Relaxed structures from a DFT study of a 5-layer stack of WSe2 in AbA BcB CaC AcA CaC stacking; sites lettered from the bottom, anions in capitals

They can include metastable forms, forms that only their symmetry keeps from distorting, and reference structures, such as a clean host or a free molecule. Many lattices were held, and may come from another functional.

A free-standing sheet (10 Se and 5 W atoms), relaxed in r2SCAN+rVV10:
15
Lattice="2.8606 -1.6516 0 2.8606 1.6516 0 0 0 44" pbc="T T F"
Se 0 0 7.118
W 1.907 0 8.785
Se 0 0 10.453
Se 1.907 0 13.732
W 3.814 0 15.399
Se 1.907 0 17.067
Se 3.814 0 20.339
W 0 0 22.006
Se 3.814 0 23.675
Se 0 0 26.934
W 3.814 0 28.602
Se 0 0 30.271
Se 3.814 0 33.538
W 0 0 35.207
Se 3.814 0 36.874

A free-standing sheet (10 Se and 5 W atoms), relaxed in rev-vdW-DF2:
15
Lattice="2.857 -1.6495 0 2.857 1.6495 0 0 0 44" pbc="T T F"
Se 0 0 7.195
W 1.905 0 8.881
Se 0 0 10.57
Se 1.905 0 13.754
W 3.809 0 15.441
Se 1.905 0 17.13
Se 3.809 0 20.316
W 0 0 22.003
Se 3.809 0 23.692
Se 0 0 26.87
W 3.809 0 28.559
Se 0 0 30.248
Se 3.809 0 33.425
W 0 0 35.114
Se 3.809 0 36.8

A free-standing sheet (10 Se and 5 W atoms), relaxed in optB86b-vdW:
15
Lattice="2.855 -1.6483 0 2.855 1.6483 0 0 0 44" pbc="T T F"
Se 0 0 7.168
W 1.903 0 8.855
Se 0 0 10.544
Se 1.903 0 13.742
W 3.807 0 15.429
Se 1.903 0 17.119
Se 3.807 0 20.317
W 0 0 22.004
Se 3.807 0 23.694
Se 0 0 26.882
W 3.807 0 28.572
Se 0 0 30.261
Se 3.807 0 33.449
W 0 0 35.138
Se 3.807 0 36.825

A free-standing sheet (10 Se and 5 W atoms), relaxed in LDA:
15
Lattice="2.8167 -1.6262 0 2.8167 1.6262 0 0 0 44" pbc="T T F"
Se 0 0 7.478
W 1.878 0 9.148
Se 0 0 10.822
Se 1.878 0 13.903
W 3.756 0 15.574
Se 1.878 0 17.248
Se 3.756 0 20.336
W 0 0 22.008
Se 3.756 0 23.682
Se 0 0 26.754
W 3.756 0 28.428
Se 0 0 30.101
Se 3.756 0 33.167
W 0 0 34.841
Se 3.756 0 36.511
